Relaxed structures: I4/mmm Li2CN2(101) on P4/nmm LaOF(101)

5 cells of Li2CN2(101) on 3 of LaOF(101), with [1-3-1] along [10-1]; the film is strained by +3.8% and −3.4% in the plane and +0.6% along its normal. The learned potential PET-MAD placed the film on the substrate, for up to three pairs of terminations. DFT then relaxed up to 6 Å on each side of the interface, with the rest of the substrate held and the rest of the film rigid, and the same atoms of each slab alone.

The interface (30 C, 36 F, 36 La, 60 Li, 60 N and 36 O atoms), relaxed in r2SCAN+rVV10:
258
Lattice="0 7.0767 0 -12.1761 0 0 0 0 51.84" pbc="T T F"
O -10.146 1.323 6.753
O -6.087 1.323 6.753
O -2.029 1.323 6.753
F -12.172 4.91 6.769
F -8.113 4.91 6.769
F -4.054 4.91 6.769
La -12.173 0.354 7.435
La -8.114 0.354 7.435
La -4.055 0.354 7.435
La -10.148 3.521 7.643
La -6.089 3.521 7.643
La -2.03 3.521 7.643
O -8.116 2.499 8.393
O -4.058 2.499 8.393
O 0.001 2.499 8.393
F -10.145 6.055 8.425
F -6.087 6.055 8.425
F -2.028 6.055 8.425
F -12.173 0.146 9.996
F -8.115 0.146 9.996
F -4.056 0.146 9.996
O -10.147 3.666 10.011
O -6.088 3.666 10.011
O -2.029 3.666 10.011
La -8.117 2.652 10.747
La -4.059 2.652 10.747
La 0 2.652 10.747
La -10.15 5.861 10.965
La -6.092 5.861 10.965
La -2.033 5.861 10.965
F -10.147 1.304 11.693
F -6.088 1.304 11.693
F -2.029 1.304 11.693
O -8.117 4.842 11.693
O -4.059 4.842 11.693
O 0 4.842 11.693
F -8.117 2.468 13.356
F -4.059 2.468 13.356
F 0 2.468 13.356
O -10.147 6.006 13.356
O -6.088 6.006 13.356
O -2.029 6.006 13.356
La -8.117 4.979 14.075
La -4.059 4.979 14.075
La 0 4.979 14.075
La -10.147 1.121 14.299
La -6.088 1.121 14.299
La -2.029 1.121 14.299
O -8.117 0.093 15.018
O -4.059 0.093 15.018
O 0 0.093 15.018
F -10.147 3.632 15.018
F -6.088 3.632 15.018
F -2.029 3.632 15.018
O -10.147 1.257 16.68
O -6.088 1.257 16.68
O -2.029 1.257 16.68
F -8.117 4.796 16.68
F -4.059 4.796 16.68
F 0 4.796 16.68
La -8.117 0.23 17.4
La -4.059 0.23 17.4
La 0 0.23 17.4
La -10.147 3.449 17.623
La -6.088 3.449 17.623
La -2.029 3.449 17.623
O -8.117 2.421 18.343
O -4.059 2.421 18.343
O 0 2.421 18.343
F -10.147 5.96 18.343
F -6.088 5.96 18.343
F -2.029 5.96 18.343
F -8.117 0.047 20.005
F -4.059 0.047 20.005
F 0 0.047 20.005
O -10.147 3.585 20.005
O -6.088 3.585 20.005
O -2.029 3.585 20.005
La -8.112 2.565 20.726
La -4.053 2.565 20.744
La -0.011 2.55 20.723
La -10.16 5.771 20.926
La -6.076 5.789 20.943
La -2.03 5.77 20.98
F -10.16 1.219 21.694
F -6.064 1.218 21.682
F -2.039 1.184 21.707
O -0.004 4.722 21.688
O -8.118 4.778 21.673
O -4.058 4.769 21.692
F -8.046 2.392 23.228
F -0.054 2.29 23.318
F -4.058 2.42 23.319
O -10.153 5.943 23.28
O -6.101 5.979 23.317
O -2.008 5.889 23.388
La -8.142 4.947 24.011
La -12.141 4.806 24.085
La -4.09 4.929 24.101
La -10.19 1.002 24.202
La -6.106 1.086 24.223
La -1.994 0.954 24.323
F -10.053 3.457 24.653
O -8.13 0.138 24.914
O -4.089 0.103 24.911
F -6.147 3.619 24.897
F -2.058 3.465 25.001
O -12.06 6.968 25.072
Li -8.312 0.705 26.685
Li -1.531 3.074 26.737
Li -6.248 3.945 26.744
Li -3.869 7.022 26.739
Li -11.45 6.065 26.76
N -11.921 4.024 26.884
N -2.085 1.084 26.962
N -4.512 5.006 26.957
N -6.949 2.048 27.136
C -11.064 3.3 27.41
N -9.597 6.405 27.403
C -1.245 0.441 27.598
C -5.985 1.474 27.634
C -3.6 4.457 27.572
C -8.603 5.735 27.63
N -7.557 5.101 27.838
N -10.228 2.573 27.941
N -5.016 0.885 28.106
Li -8.274 3.159 28.238
N -2.682 3.906 28.168
N -0.42 6.871 28.223
Li -5.717 5.995 28.326
Li -10.686 0.625 28.436
Li -3.269 1.915 28.421
Li -0.876 4.856 28.434
Li -9.943 2.398 30.026
Li -7.48 5.089 30.004
Li -4.967 0.83 30.118
Li -2.528 3.727 30.144
Li -0.103 6.591 30.156
N -8.064 3.137 30.348
N -10.45 0.425 30.445
N -0.711 4.635 30.446
N -5.638 5.937 30.388
N -3.152 1.767 30.451
C -7.137 2.516 30.864
C -11.972 3.986 30.945
C -4.7 5.336 30.907
C -9.54 6.823 30.911
C -2.23 1.13 30.954
N -6.208 1.899 31.385
N -11.06 3.336 31.442
N -3.76 4.741 31.427
N -8.632 6.139 31.38
N -1.312 0.494 31.457
Li -11.654 1.349 31.758
Li -4.348 2.764 31.758
Li -9.219 4.179 31.758
Li -1.913 5.595 31.758
Li -6.783 7.01 31.758
Li -1.197 0.353 33.451
Li -6.067 1.769 33.451
Li -10.938 3.184 33.451
Li -3.632 4.599 33.451
Li -8.503 6.015 33.451
N -11.495 1.26 33.786
N -4.189 2.675 33.786
N -9.06 4.09 33.786
N -1.754 5.506 33.786
N -6.625 6.921 33.786
C -10.62 0.56 34.292
C -3.315 1.976 34.292
C -8.185 3.391 34.292
C -0.88 4.806 34.292
C -5.75 6.222 34.292
N -2.441 1.277 34.799
N -7.312 2.692 34.799
N -0.006 4.108 34.799
N -4.877 5.523 34.799
N -9.747 6.938 34.799
Li -7.864 0.77 35.134
Li -0.558 2.186 35.134
Li -5.428 3.601 35.134
Li -10.299 5.016 35.134
Li -2.993 6.432 35.134
Li -2.277 1.191 36.827
Li -7.148 2.606 36.827
Li -12.018 4.021 36.827
Li -4.712 5.437 36.827
Li -9.583 6.852 36.827
N -7.705 0.681 37.161
N -0.399 2.097 37.161
N -5.27 3.512 37.161
N -10.14 4.927 37.161
N -2.835 6.343 37.161
C -11.701 1.398 37.667
C -4.395 2.813 37.667
C -9.266 4.228 37.667
C -1.96 5.644 37.667
C -6.83 7.059 37.667
N -10.827 0.699 38.174
N -3.522 2.114 38.174
N -8.392 3.529 38.174
N -1.086 4.945 38.174
N -5.957 6.36 38.174
Li -4.073 0.192 38.509
Li -8.944 1.607 38.509
Li -1.638 3.023 38.509
Li -6.509 4.438 38.509
Li -11.379 5.854 38.509
Li -10.663 0.612 40.202
Li -3.357 2.028 40.202
Li -8.228 3.443 40.202
Li -0.922 4.858 40.202
Li -5.793 6.274 40.202
N -3.915 0.103 40.536
N -8.785 1.518 40.536
N -1.48 2.934 40.536
N -6.35 4.349 40.536
N -11.22 5.765 40.536
C -7.876 0.861 41.029
C -0.57 2.276 41.029
C -5.44 3.691 41.029
C -10.311 5.107 41.029
C -3.005 6.522 41.029
N -6.964 0.208 41.521
N -11.834 1.623 41.521
N -4.529 3.038 41.521
N -9.399 4.454 41.521
N -2.094 5.869 41.521
Li -5.128 1.083 41.874
Li -9.998 2.498 41.874
Li -2.692 3.914 41.874
Li -7.563 5.329 41.874
Li -0.257 6.744 41.874
Li -6.822 0.086 43.559
Li -11.692 1.502 43.559
Li -4.387 2.917 43.559
Li -9.257 4.332 43.559
Li -1.951 5.748 43.559
N -5.018 0.986 43.919
N -9.888 2.401 43.919
N -2.583 3.817 43.919
N -7.453 5.232 43.919
N -0.147 6.647 43.919
C -4.082 0.336 44.386
C -8.952 1.751 44.386
C -1.646 3.167 44.386
C -6.517 4.582 44.386
C -11.387 5.997 44.386
N -8.024 1.107 44.85
N -0.718 2.522 44.85
N -5.588 3.938 44.85
N -10.459 5.353 44.85
N -3.153 6.768 44.85
Li -1.413 0.645 45.088
Li -6.284 2.061 45.088
Li -11.154 3.476 45.088
Li -3.849 4.891 45.088
Li -8.719 6.307 45.088

The strained slab of I4/mmm Li2CN2(101) alone (30 C, 60 Li and 60 N atoms), relaxed in r2SCAN+rVV10:
150
Lattice="0 7.0767 0 -12.1761 0 0 0 0 32" pbc="T T F"
Li -8.732 1.34 6.896
Li -1.426 2.756 6.896
Li -6.296 4.171 6.896
Li -11.167 5.586 6.896
Li -3.861 7.002 6.896
N -2.124 0.88 7.138
N -6.994 2.296 7.138
N -11.864 3.711 7.138
N -4.559 5.126 7.138
N -9.429 6.542 7.138
C -1.19 0.231 7.59
C -6.06 1.646 7.59
C -10.931 3.062 7.59
C -3.625 4.477 7.59
C -8.495 5.892 7.59
N -5.12 0.996 8.052
N -9.991 2.411 8.052
N -2.685 3.827 8.052
N -7.556 5.242 8.052
N -0.25 6.657 8.052
Li -10.625 0.48 8.42
Li -3.319 1.895 8.42
Li -8.19 3.311 8.42
Li -0.884 4.726 8.42
Li -5.755 6.141 8.42
Li -5.011 0.901 10.107
Li -9.881 2.316 10.107
Li -2.576 3.731 10.107
Li -7.446 5.147 10.107
Li -0.141 6.562 10.107
N -10.488 0.36 10.454
N -3.182 1.776 10.454
N -8.053 3.191 10.454
N -0.748 4.606 10.454
N -5.618 6.022 10.454
C -2.257 1.136 10.945
C -7.128 2.551 10.945
C -11.998 3.967 10.945
C -4.692 5.382 10.945
C -9.563 6.797 10.945
N -1.332 0.496 11.436
N -6.202 1.911 11.436
N -11.073 3.327 11.436
N -3.767 4.742 11.436
N -8.637 6.157 11.436
Li -11.673 1.36 11.781
Li -4.367 2.775 11.781
Li -9.238 4.19 11.781
Li -1.932 5.606 11.781
Li -6.802 7.021 11.781
Li -1.216 0.365 13.474
Li -6.086 1.78 13.474
Li -10.957 3.195 13.474
Li -3.651 4.611 13.474
Li -8.522 6.026 13.474
N -11.514 1.271 13.808
N -4.208 2.686 13.808
N -9.079 4.101 13.808
N -1.773 5.517 13.808
N -6.644 6.932 13.808
C -10.639 0.572 14.314
C -3.334 1.987 14.314
C -8.204 3.402 14.314
C -0.899 4.818 14.314
C -5.769 6.233 14.314
N -2.46 1.288 14.821
N -7.331 2.703 14.821
N -0.025 4.119 14.821
N -4.896 5.534 14.821
N -9.766 6.949 14.821
Li -7.883 0.781 15.156
Li -0.577 2.197 15.156
Li -5.447 3.612 15.156
Li -10.318 5.027 15.156
Li -3.012 6.443 15.156
Li -2.296 1.202 16.849
Li -7.167 2.617 16.849
Li -12.037 4.032 16.849
Li -4.731 5.448 16.849
Li -9.602 6.863 16.849
N -7.724 0.693 17.183
N -0.418 2.108 17.183
N -5.289 3.523 17.183
N -10.159 4.939 17.183
N -2.854 6.354 17.183
C -11.72 1.409 17.69
C -4.414 2.824 17.69
C -9.285 4.239 17.69
C -1.979 5.655 17.69
C -6.849 7.07 17.69
N -10.846 0.71 18.196
N -3.541 2.125 18.196
N -8.411 3.541 18.196
N -1.105 4.956 18.196
N -5.976 6.371 18.196
Li -4.092 0.203 18.531
Li -8.963 1.619 18.531
Li -1.657 3.034 18.531
Li -6.528 4.449 18.531
Li -11.398 5.865 18.531
Li -10.682 0.624 20.224
Li -3.376 2.039 20.224
Li -8.247 3.454 20.224
Li -0.941 4.87 20.224
Li -5.812 6.285 20.224
N -3.934 0.114 20.559
N -8.804 1.53 20.559
N -1.499 2.945 20.559
N -6.369 4.36 20.559
N -11.239 5.776 20.559
C -7.895 0.872 21.051
C -0.589 2.287 21.051
C -5.459 3.703 21.051
C -10.33 5.118 21.051
C -3.024 6.533 21.051
N -6.983 0.219 21.543
N -11.853 1.634 21.543
N -4.548 3.05 21.543
N -9.418 4.465 21.543
N -2.113 5.88 21.543
Li -5.147 1.094 21.897
Li -10.017 2.509 21.897
Li -2.712 3.925 21.897
Li -7.582 5.34 21.897
Li -0.276 6.755 21.897
Li -6.841 0.098 23.581
Li -11.711 1.513 23.581
Li -4.406 2.928 23.581
Li -9.276 4.344 23.581
Li -1.97 5.759 23.581
N -5.037 0.997 23.941
N -9.907 2.413 23.941
N -2.602 3.828 23.941
N -7.472 5.243 23.941
N -0.166 6.659 23.941
C -4.101 0.347 24.408
C -8.971 1.763 24.408
C -1.665 3.178 24.408
C -6.536 4.593 24.408
C -11.406 6.009 24.408
N -8.043 1.118 24.872
N -0.737 2.534 24.872
N -5.607 3.949 24.872
N -10.478 5.364 24.872
N -3.172 6.78 24.872
Li -1.432 0.657 25.111
Li -6.303 2.072 25.111
Li -11.173 3.487 25.111
Li -3.867 4.903 25.111
Li -8.738 6.318 25.111
